Relaxed structures from a DFT study of gaseous MnCp2; name: bis(cyclopentadienyl)manganese

They can include metastable forms and fragments. An ion may have rearranged or come apart. Learned potentials proposed many of the starting structures.

The cation of MnCp2 (10 C, 10 H and 1 Mn atoms, charge +1, triplet), relaxed in ωB97X-D3(BJ):
21
pbc="F F F"
Mn 0 0 0
C -0.133 1.996 -0.815
C -1.158 1.164 -1.347
C -0.533 0.068 -2.021
C 0.884 0.23 -1.896
C 1.123 1.423 -1.15
H -0.286 2.891 -0.21
H -2.232 1.324 -1.24
H -1.045 -0.743 -2.539
H 1.646 -0.441 -2.292
H 2.099 1.808 -0.853
C -0.868 -0.221 1.907
C 0.552 -0.076 2.015
C 1.155 -1.178 1.332
C 0.113 -1.997 0.812
C -1.132 -1.41 1.164
H -1.617 0.459 2.312
H 1.079 0.729 2.527
H 2.225 -1.352 1.212
H 0.247 -2.893 0.204
H -2.116 -1.781 0.877

The anion of MnCp2 (10 C, 10 H and 1 Mn atoms, charge -1, singlet), relaxed in ωB97X-D3(BJ):
21
pbc="F F F"
Mn 0 0.001 0
C 0.249 1.92 -0.734
C -1.044 1.413 -1.094
C -0.853 0.224 -1.873
C 0.558 -0.005 -1.993
C 1.239 1.043 -1.289
H 0.445 2.814 -0.138
H -2.005 1.854 -0.821
H -1.643 -0.399 -2.297
H 1.03 -0.833 -2.526
H 2.321 1.152 -1.19
C -1.106 -0.428 1.696
C 0.185 0.083 2.06
C 1.179 -0.79 1.506
C 0.503 -1.841 0.8
C -0.909 -1.617 0.918
H -2.069 0.012 1.963
H 0.376 0.978 2.654
H 2.261 -0.675 1.604
H 0.98 -2.665 0.267
H -1.695 -2.24 0.488
